Relaxed surfaces of MgZnTiGeN4 (I-4)

Miller indices refer to the conventional cell with roughly a = 4.6 Å, c = 8.9 Å. A slab's termination, or an adsorbate's site, needn't be the most stable one. Unless it was free, the lattice is the bulk crystal's, which may come from another functional.

A (110) slab (4 Ge, 4 Mg, 16 N, 4 Ti and 4 Zn atoms), relaxed in r2SCAN with the first 16 atoms held:
32
Lattice="5.5363 0 0 -1.6975 5.2696 0 0 0 26.3195" pbc="T T F"
N 0.14 2.078 10.61
Mg 0 0 10.688
Ge 1.919 2.635 10.688
N 1.904 4.499 10.767
N 2.771 1.918 12.186
Ti 2.768 0 12.318
Zn -0.849 2.635 12.318
N -0.754 4.679 12.45
Ge 0 0 13.948
Mg 1.919 2.635 13.948
N 2.059 4.713 13.87
N -0.015 1.865 14.026
N -0.846 4.553 15.446
Zn 2.768 0 15.578
Ti -0.849 2.635 15.578
N 2.863 2.044 15.71
N 2.012 4.623 7.307
N -0.004 1.84 7.543
Mg 1.836 2.657 7.496
Ge 5.249 0.076 7.693
N -0.828 4.559 8.89
Ti 4.681 2.631 9.036
Zn 1.06 5.26 8.999
N 2.866 2.031 9.183
N 0.141 2.055 17.118
Ge 1.902 2.628 17.223
Mg 0.027 0.012 17.25
N 1.941 4.489 17.334
Zn 4.501 2.779 18.574
N 2.774 1.848 18.67
N -0.604 4.617 18.908
Ti 1.052 5.245 18.876

A (110) slab (8 Ge, 8 Mg, 32 N, 8 Ti and 8 Zn atoms), relaxed in r2SCAN:
64
Lattice="6.5196 0 0 0 8.9497 0 0 0 27.7393" pbc="T T F"
N 4.78 1.605 7.345
N 1.632 5.839 7.345
Mg 4.894 8.704 7.809
Ge 1.628 4.301 8.104
Ti 4.933 2.488 8.753
N 0.27 3.346 8.806
Ti 1.719 6.925 8.829
N 3.384 7.794 8.863
N 3.117 3.498 9.006
N 6.495 7.896 9.018
Zn 1.685 2.069 9.334
Zn 4.908 6.699 9.361
N 5.026 1.187 10.412
N 1.749 5.647 10.432
Mg 0.063 4.437 10.618
Ge 3.19 4.495 10.621
Mg 3.348 8.922 10.587
Ge 6.434 8.943 10.558
N 1.524 0.924 10.815
N 4.791 5.42 10.777
Zn 4.885 2.206 12.14
N 3.141 3.329 12.081
N 6.382 7.805 12.082
Zn 1.604 6.721 12.164
Ti 1.623 2.172 12.3
Ti 4.878 6.655 12.3
N 0.09 3.312 12.377
N 3.341 7.792 12.379
N 1.76 1.076 13.859
N 4.753 1.076 13.889
Ge 0.002 4.433 13.87
Mg 3.266 4.427 13.876
N 1.5 5.551 13.88
N 5.026 5.551 13.851
Ge 3.258 8.908 13.87
Mg 6.513 8.902 13.863
Ti 4.902 2.18 15.44
N 6.438 3.317 15.36
Ti 1.637 6.647 15.439
N 3.17 7.787 15.362
Zn 1.656 2.247 15.576
Zn 4.894 6.681 15.599
N 3.398 3.33 15.658
N 0.119 7.804 15.658
N 1.736 5.399 16.924
N 4.989 0.945 16.962
Ge 0.069 0.021 17.118
Mg 3.197 8.912 17.121
Mg 6.431 4.447 17.153
Ge 3.346 4.468 17.181
N 1.511 1.172 17.307
N 4.753 5.661 17.327
Zn 4.872 2.224 18.378
Zn 1.574 6.544 18.405
N 3.285 3.421 18.721
N 0.142 7.973 18.733
Ti 1.541 2.451 18.91
N 6.396 3.32 18.876
N 2.99 7.821 18.933
Ti 4.847 6.963 18.986
Ge 1.632 8.776 19.635
Mg 4.886 4.23 19.93
N 1.628 1.365 20.394
N 4.999 6.08 20.395

A (102) slab (7 Ge, 7 Mg, 28 N, 7 Ti and 7 Zn atoms), relaxed in r2SCAN with the first 24 atoms held:
56
Lattice="4.6101 0 0 0 12.8495 0 0 0 24.5399" pbc="T T F"
N 3.42 11.248 10.561
N 3.606 1.544 10.65
Ge 0 3.117 10.67
Zn 0 6.329 10.67
N 3.309 7.914 10.703
Mg 0 9.541 10.67
Ti 0 12.754 10.67
N 3.495 4.61 10.768
N 1.115 3.17 12.166
Mg 2.305 1.463 12.276
Ti 2.305 4.675 12.276
N 1.301 6.314 12.256
Ge 2.305 7.888 12.276
Zn 2.305 11.1 12.276
N 1.004 12.685 12.308
N 1.19 9.381 12.373
N 3.42 7.941 13.772
Zn 0 3.021 13.881
N 3.309 4.606 13.914
Mg 0 6.234 13.881
Ti 0 9.446 13.881
N 3.606 11.085 13.861
Ge 0 12.658 13.881
N 3.495 1.302 13.979
Ti 0.094 3.173 7.412
N 3.688 4.802 7.417
N 3.536 1.872 7.454
N 3.321 11.247 7.47
Mg 4.415 0.021 7.585
N 3.553 7.913 7.601
Zn 4.401 9.705 7.7
Ge 4.421 6.374 7.793
Zn 2.306 1.554 9.047
Mg 2.344 4.698 9.033
N 1.186 6.423 8.969
Ti 2.297 8.011 9.037
N 1.307 9.619 9.027
Ge 2.33 11.225 8.981
N 1.004 3.16 9.092
N 1.187 12.712 9.127
N 1.109 12.657 15.39
Ti 2.283 1.359 15.532
N 1.291 3.065 15.518
Ge 2.302 4.591 15.489
Zn 2.301 7.763 15.487
N 1.054 9.336 15.515
N 1.2 6.1 15.614
Mg 2.287 11.013 15.578
Ge 4.381 9.374 16.822
Mg 4.428 2.908 16.911
N 3.507 4.753 16.919
Zn 4.353 12.529 16.884
N 3.323 1.286 17.01
Ti 0.037 6.151 17.113
N 3.675 7.711 17.051
N 3.53 10.82 17.255

A (101) slab (3 Ge, 3 Mg, 12 N, 3 Ti and 3 Zn atoms), relaxed in r2SCAN with the first 8 atoms held:
24
Lattice="4.6101 0 0 -2.305 5.0336 0 0 0 26.3544" pbc="T T F"
N 1.19 0.391 11.448
Ge 0 3.978 11.832
N -1.004 2.481 12.315
Ti 0 0.934 12.857
N 1.115 4.505 13.233
Mg 2.305 2.923 13.881
N 1.004 1.39 14.431
Zn 0 4.912 14.906
N 1.236 2.636 7.426
Ge 2.117 1.257 8.035
N -0.91 4.703 8.283
Ti 0.006 3.125 8.679
N 3.467 1.619 9.198
Mg 2.273 5.005 9.715
N 1.01 3.508 10.369
Zn 2.284 2.021 10.815
N -1.118 3.323 15.592
Ge -0.013 1.859 15.88
N 3.596 0.404 16.482
Ti 2.309 3.882 16.994
N 1.142 2.338 17.329
Mg 2.179 0.748 17.915
Zn -0.065 3.01 18.583
N -1.349 4.299 18.557

A (103) slab (5 Ge, 5 Mg, 20 N, 5 Ti and 5 Zn atoms), relaxed in r2SCAN with the first 14 atoms held:
40
Lattice="4.6101 0 0 -2.305 8.2367 0 0 0 26.8361" pbc="T T F"
Ti 2.305 7.517 11.346
N 3.606 0.892 11.646
Ge 0 2.431 11.972
N 3.495 3.877 12.359
Zn 0 5.582 12.599
N -1.301 7.13 12.939
Mg 2.305 0.496 13.225
N 1.115 2.192 13.45
Ti 2.305 3.647 13.851
N 1.301 5.258 14.15
Ge 2.305 6.797 14.477
N 3.495 0.007 14.864
Zn 0 1.711 15.103
N 3.309 3.26 15.444
N 1.055 6.822 7.887
N 1.678 2.343 7.956
Zn 2.337 5.493 7.983
Mg 4.549 0.167 8.226
N 2.916 2.167 8.274
Ti 0.007 2.999 8.721
N -0.879 4.784 9.028
Ge 0.077 6.389 9.386
N -1.116 7.794 9.812
Zn 2.232 1.245 10.221
N 0.948 2.783 10.446
Mg 2.34 4.337 10.683
N 1.13 6.067 10.932
Mg 0.001 4.859 15.751
N -1.192 6.56 15.95
Ti -0.004 8.013 16.347
N 1.316 1.395 16.682
Ge 2.326 2.941 17.005
N 1.21 4.381 17.389
Zn 2.281 6.066 17.618
N 1.003 7.619 17.948
Mg -0.074 1.01 18.169
N 3.519 2.756 18.414
Ti 0.008 4.159 18.871
N -0.938 5.694 19.06
Ge -0.335 7.434 19.275
